Relaxed point defects in Ra2Ga2Se5 (Pbca)

Each is one defect in a periodic cell, named by the atoms that it adds and removes. Nearby atoms may have rearranged, and its site needn't be the most stable one. Unless it was free, the lattice is the bulk crystal's, which may come from another functional.

Ga in place of one Ra atom (Ga17Ra15Se40, charge -1), relaxed in r2SCAN+rVV10:
72
Lattice="-12.2217 0 0 0 0 -13.1068 0 -13.5768 0" pbc="T T T"
Se -3.193 -10.847 -12.815
Ra -6.11 -4.203 -12.784
Se -2.824 -4.086 -12.788
Ga -3.36 -13.176 -12.492
Ga -2.642 -6.433 -12.523
Se -0.773 -7.634 -11.571
Se -9.126 -12.968 -11.471
Se -9.17 -6.205 -11.529
Se -5.261 -0.825 -11.539
Se -4.806 -7.092 -11.437
Se -1.267 -0.283 -11.378
Ga -6.887 -12.92 -10.53
Ga -11.415 -6.115 -10.547
Se -6.205 -10.683 -10.251
Se -12.111 -3.886 -10.262
Ra -9.349 -9.524 -10.149
Ra -9.107 -2.588 -10.044
Ra -3.055 -9.427 -9.715
Ra -2.983 -2.594 -9.651
Se -0.108 -10.67 -9.378
Se -6.014 -3.896 -9.433
Ga -0.796 -12.878 -9.169
Ga -5.308 -6.13 -9.188
Se -10.919 -7.106 -8.297
Se -7.379 -0.317 -8.26
Se -3.045 -12.979 -8.151
Se -6.938 -7.657 -8.232
Se -3.067 -6.176 -8.198
Se -11.408 -0.846 -8.146
Ga -9.539 -13.239 -7.153
Ga -8.771 -6.464 -7.193
Ra -6.089 -10.999 -6.92
Se -9.366 -10.893 -6.898
Ra -12.185 -4.202 -6.914
Se -8.91 -4.111 -6.902
Se -3.263 -9.49 -6.242
Ra -12.205 -9.393 -6.234
Se -2.8 -2.703 -6.219
Ra -6.085 -2.593 -6.219
Ga -3.425 -7.148 -5.984
Ga -2.658 -0.351 -5.94
Se -0.783 -12.733 -4.963
Se -9.135 -7.424 -4.968
Se -5.295 -5.959 -4.984
Se -1.277 -6.497 -4.858
Se -9.152 -0.62 -4.931
Se -4.808 -13.283 -4.826
Ga -6.899 -7.483 -3.971
Ga -11.385 -0.638 -3.902
Se -6.166 -9.699 -3.702
Se -12.111 -2.869 -3.684
Ra -9.199 -10.971 -3.497
Ra -9.103 -4.191 -3.491
Ra -2.982 -4.181 -3.08
Ra -3.054 -10.996 -3.041
Se -6.014 -2.915 -2.87
Se -0.061 -9.675 -2.841
Ga -0.804 -7.46 -2.591
Ga -5.297 -0.691 -2.579
Se -10.978 -13.173 -1.668
Se -7.4 -6.516 -1.727
Se -6.922 -12.739 -1.613
Se -3.049 -7.387 -1.635
Se -11.405 -5.937 -1.618
Se -3.062 -0.63 -1.605
Ga -9.566 -7.183 -0.628
Ga -8.824 -0.299 -0.6
Se -9.459 -9.533 -0.404
Se -8.953 -2.66 -0.367
Ra -6.131 -9.433 -0.332
Ra -0.016 -2.511 -0.334
Ga -12.181 -10.726 -0.072
